Relaxed structures: CaMnRuGe2

In CaMnRuGe2, one Ca atom in 5 was replaced by Zr or Cd. All runs used one cell of 25 atoms, in which the atoms and the lattice relaxed.

CaMnRuGe2 (I-4m2), spin-polarized, relaxed in r2SCAN:
{"group": "I-4m2", "cell": {"a": 4.042, "c": 10.959}, "sites": [["Ca", "2a", 0, 0, 0], ["Ge", "4e", 0, 0, 0.3799], ["Mn", "2d", 0, 0.5, 0.75], ["Ru", "2c", 0, 0.5, 0.25]]}

CaMnRuGe2 (I-4m2), spin-polarized, relaxed in r2SCAN+rVV10:
{"group": "I-4m2", "cell": {"a": 4.026, "c": 10.92}, "sites": [["Ca", "2a", 0, 0, 0], ["Ge", "4e", 0, 0, 0.3805], ["Mn", "2d", 0, 0.5, 0.75], ["Ru", "2c", 0, 0.5, 0.25]]}

CaMnRuGe2 (I-4m2), spin-polarized, relaxed in HSE06:
{"group": "I-4m2", "cell": {"a": 4.052, "c": 11.066}, "sites": [["Ca", "2a", 0, 0, 0], ["Ge", "4e", 0, 0, 0.3825], ["Mn", "2d", 0, 0.5, 0.75], ["Ru", "2c", 0, 0.5, 0.25]]}

Zr substituting for Ca in CaMnRuGe2 (I-4m2), 1 in 5, spin-polarized, relaxed in r2SCAN:
{"group": "I-4", "cell": {"a": 8.978, "c": 10.846}, "sites": [["Ca", "8g", 0.0994, 0.3, 0.4998], ["Ge", "4e", 0, 0, 0.381], ["Ge", "8g", 0.0976, 0.2966, 0.1176], ["Ge", "8g", 0.1002, 0.2963, 0.8821], ["Mn", "2d", 0, 0.5, 0.75], ["Mn", "8g", 0.101, 0.7994, 0.2509], ["Ru", "2c", 0, 0.5, 0.25], ["Ru", "8g", 0.1, 0.8008, 0.7514], ["Zr", "2a", 0, 0, 0]]}

Zr substituting for Ca in CaMnRuGe2 (I-4m2), 1 in 5, spin-polarized, relaxed in PBEsol:
{"group": "I-4", "cell": {"a": 8.906, "c": 10.632}, "sites": [["Ca", "8g", 0.0998, 0.3001, 0.5001], ["Ge", "4e", 0, 0, 0.3794], ["Ge", "8g", 0.0986, 0.2977, 0.1192], ["Ge", "8g", 0.1003, 0.2973, 0.8808], ["Mn", "2d", 0, 0.5, 0.75], ["Mn", "8g", 0.1006, 0.7999, 0.2498], ["Ru", "2c", 0, 0.5, 0.25], ["Ru", "8g", 0.1, 0.8003, 0.7514], ["Zr", "2a", 0, 0, 0]]}

Zr substituting for Ca in CaMnRuGe2 (I-4m2), 1 in 5, spin-polarized, relaxed in HSE06:
{"group": "I-4", "cell": {"a": 8.975, "c": 11.006}, "sites": [["Ca", "8g", 0.0992, 0.3002, 0.4995], ["Ge", "4e", 0, 0, 0.3838], ["Ge", "8g", 0.0957, 0.2942, 0.1147], ["Ge", "8g", 0.0991, 0.2932, 0.8845], ["Mn", "2d", 0, 0.5, 0.75], ["Mn", "8g", 0.1013, 0.7985, 0.253], ["Ru", "2c", 0, 0.5, 0.25], ["Ru", "8g", 0.1009, 0.8008, 0.7504], ["Zr", "2a", 0, 0, 0]]}

Cd substituting for Ca in CaMnRuGe2 (I-4m2), 1 in 5, spin-polarized, relaxed in r2SCAN:
{"group": "I-4", "cell": {"a": 9.046, "c": 10.834}, "sites": [["Ca", "8g", 0.1016, 0.3012, 0.5007], ["Cd", "2a", 0, 0, 0], ["Ge", "4e", 0, 0, 0.3821], ["Ge", "8g", 0.1032, 0.3037, 0.1189], ["Ge", "8g", 0.1059, 0.3051, 0.8796], ["Mn", "2d", 0, 0.5, 0.75], ["Mn", "8g", 0.0978, 0.8022, 0.2473], ["Ru", "2c", 0, 0.5, 0.25], ["Ru", "8g", 0.0959, 0.8042, 0.7558]]}

Cd substituting for Ca in CaMnRuGe2 (I-4m2), 1 in 5, spin-polarized, relaxed in PBEsol:
{"group": "I-4", "cell": {"a": 8.969, "c": 10.606}, "sites": [["Ca", "8g", 0.1016, 0.3011, 0.5002], ["Cd", "2a", 0, 0, 0], ["Ge", "4e", 0, 0, 0.3801], ["Ge", "8g", 0.104, 0.3037, 0.1206], ["Ge", "8g", 0.1061, 0.3053, 0.8785], ["Mn", "2d", 0, 0.5, 0.75], ["Mn", "8g", 0.0974, 0.8023, 0.2465], ["Ru", "2c", 0, 0.5, 0.25], ["Ru", "8g", 0.0955, 0.8036, 0.7558]]}

Cd substituting for Ca in CaMnRuGe2 (I-4m2), 1 in 5, spin-polarized, relaxed in r2SCAN+rVV10:
{"group": "I-4", "cell": {"a": 9.006, "c": 10.8}, "sites": [["Ca", "8g", 0.1016, 0.3012, 0.5007], ["Cd", "2a", 0, 0, 0], ["Ge", "4e", 0, 0, 0.3825], ["Ge", "8g", 0.1031, 0.3036, 0.1184], ["Ge", "8g", 0.1059, 0.3051, 0.8802], ["Mn", "2d", 0, 0.5, 0.75], ["Mn", "8g", 0.0979, 0.8021, 0.2473], ["Ru", "2c", 0, 0.5, 0.25], ["Ru", "8g", 0.0959, 0.8041, 0.7558]]}

Cd substituting for Ca in CaMnRuGe2 (I-4m2), 1 in 5, spin-polarized, relaxed in HSE06:
{"group": "I-4", "cell": {"a": 9.062, "c": 10.954}, "sites": [["Ca", "8g", 0.1016, 0.301, 0.5011], ["Cd", "2a", 0, 0, 0], ["Ge", "4e", 0, 0, 0.384], ["Ge", "8g", 0.103, 0.3039, 0.1164], ["Ge", "8g", 0.1052, 0.3048, 0.8822], ["Mn", "2d", 0, 0.5, 0.75], ["Mn", "8g", 0.098, 0.8019, 0.2473], ["Ru", "2c", 0, 0.5, 0.25], ["Ru", "8g", 0.0969, 0.8035, 0.7555]]}
